Relaxed structures from a DFT study of Na on Ga's site in GaN (P63mc)

They can include metastable forms, forms that only their symmetry keeps from distorting, and reference structures, such as a clean host or a free molecule. Many lattices were held, and may come from another functional. Learned potentials proposed many of the starting structures, and made any amorphous part.

A supercell with the defect (77 Ga, 78 N and 1 Na atoms, charge -2), relaxed in r2SCAN:
156
Lattice="11.1438 -2.7574 5.1846 -1.592 -8.2721 10.3692 6.3679 -5.5148 -10.3692" pbc="T T T"
N 7.963 -6.441 -8.414
Ga 6.366 -7.34 -7.785
N 9.535 -7.36 -5.825
N 12.68 -7.352 -5.823
N 6.362 -7.35 -5.827
N 4.747 -4.614 -5.789
Ga 6.374 -9.187 -5.19
Ga 4.77 -6.44 -5.172
Ga 7.954 -6.437 -5.177
Ga 11.12 -6.434 -5.184
N 6.386 -9.186 -3.255
N 9.556 -9.191 -3.231
N 12.735 -9.192 -3.235
N 15.913 -9.197 -3.231
N 4.776 -6.446 -3.219
N 7.959 -6.438 -3.224
N 11.135 -6.434 -3.229
N 3.181 -3.678 -3.222
N 6.366 -3.679 -3.248
Ga 4.779 -10.089 -2.574
Ga 7.956 -10.114 -2.591
Ga 11.146 -10.11 -2.593
Ga 14.332 -10.109 -2.598
Ga 6.369 -7.365 -2.577
Ga 9.548 -7.355 -2.587
Ga 12.736 -7.351 -2.597
Ga 15.928 -7.346 -2.584
Ga 4.78 -4.599 -2.599
Ga 7.955 -4.593 -2.604
N 6.584 -12.989 -0.719
N 4.779 -9.869 -0.717
N 7.97 -10.108 -0.638
N 11.152 -10.106 -0.638
N 14.325 -10.113 -0.643
N 9.559 -7.35 -0.634
N 12.732 -7.351 -0.639
N 3.154 -7.31 -0.632
N 6.403 -7.314 -0.631
N 4.789 -4.606 -0.642
N 7.97 -4.581 -0.649
N 11.148 -4.598 -0.649
N 3.209 -1.885 -0.632
Na 4.78 -11.952 -0.02
Ga 7.972 -11.969 -0.009
Ga 11.169 -11.947 0.006
Ga 14.334 -11.95 -0.005
Ga 3.198 -9.178 -0.011
Ga 6.358 -9.179 -0.008
Ga 9.549 -9.194 0.001
Ga 12.74 -9.188 0.002
Ga 4.781 -6.446 -0.009
Ga 7.973 -6.414 0.004
Ga 11.147 -6.433 0.003
Ga 14.324 -6.434 0.01
Ga 3.196 -3.696 -0.001
Ga 6.373 -3.678 -0.002
Ga 1.613 -0.915 -0.01
N 9.549 -14.707 1.95
N 14.316 -11.943 1.93
N 9.554 -3.691 1.927
N 7.968 -11.951 1.957
N 11.149 -11.945 1.958
N 3.181 -9.185 1.954
N 6.371 -9.187 1.958
N 9.552 -9.192 1.956
N 12.735 -9.189 1.954
N 1.586 -6.43 1.957
N 4.777 -6.436 1.951
N 7.963 -6.431 1.956
N 11.143 -6.436 1.955
N 3.189 -3.684 1.954
N 6.371 -3.677 1.953
N 4.774 -11.951 2.19
Ga 6.356 -12.862 2.599
Ga 9.551 -12.866 2.589
Ga 12.743 -12.872 2.594
Ga 4.774 -10.125 2.599
Ga 7.951 -10.117 2.586
Ga 11.144 -10.11 2.594
Ga 14.326 -10.12 2.605
Ga 3.182 -7.358 2.586
Ga 6.37 -7.359 2.589
Ga 9.551 -7.352 2.593
Ga 12.735 -7.352 2.599
Ga 1.591 -4.591 2.588
Ga 4.78 -4.599 2.591
Ga 7.969 -4.591 2.603
Ga 11.143 -4.587 2.593
Ga 3.18 -1.837 2.587
Ga 6.369 -1.833 2.596
N 14.116 -15.743 4.464
N 9.552 -12.866 4.548
N 12.733 -12.866 4.546
N 1.595 -10.113 4.542
N 7.956 -10.111 4.548
N 11.137 -10.11 4.548
N 3.181 -7.35 4.54
N 6.361 -7.364 4.546
N 9.551 -7.359 4.547
N 1.594 -4.592 4.535
N 4.772 -4.601 4.545
N 7.935 -4.641 4.549
N 11.141 -4.596 4.544
N 6.391 -12.883 4.579
N 4.77 -10.085 4.58
N 12.726 -7.344 4.551
Ga 4.772 -11.951 5.136
Ga 12.725 -14.726 5.172
Ga 7.962 -11.95 5.189
Ga 11.151 -11.955 5.182
Ga 3.18 -9.185 5.194
Ga 6.363 -9.195 5.193
Ga 9.547 -9.195 5.184
Ga 12.722 -9.178 5.188
Ga 7.95 -6.451 5.186
Ga 1.593 -6.429 5.178
Ga 4.773 -6.438 5.182
Ga 11.138 -6.42 5.183
Ga 3.184 -3.679 5.183
Ga 6.37 -3.676 5.174
Ga 9.53 -3.669 5.173
N 12.725 -14.708 7.139
N 7.964 -11.943 7.144
N 11.144 -11.948 7.137
N 3.176 -9.187 7.147
N 6.371 -9.192 7.146
N 9.552 -9.191 7.136
N 1.608 -6.424 7.113
N 4.779 -6.434 7.134
N 7.96 -6.441 7.14
N 11.142 -6.432 7.137
Ga 9.553 -12.869 7.773
Ga 12.745 -12.874 7.768
Ga 1.584 -10.108 7.792
Ga 4.77 -10.116 7.768
Ga 7.963 -10.107 7.782
Ga 11.142 -10.112 7.778
Ga 0.02 -7.363 7.793
Ga 6.367 -7.353 7.777
Ga 9.554 -7.352 7.777
Ga 3.18 -7.347 7.79
N 4.78 -10.115 9.721
N 7.968 -10.103 9.73
N 11.143 -10.11 9.728
N 6.384 -7.352 9.721
N 9.56 -7.354 9.727
N 3.242 -7.35 9.736
Ga 11.147 -11.954 10.363
Ga 7.967 -11.945 10.361
Ga 3.183 -9.19 10.362
Ga 6.366 -9.188 10.361
Ga 9.556 -9.189 10.395
N 11.143 -11.965 12.298
N 6.353 -9.182 12.296
N 9.554 -9.191 12.337
Ga 7.941 -10.119 12.976
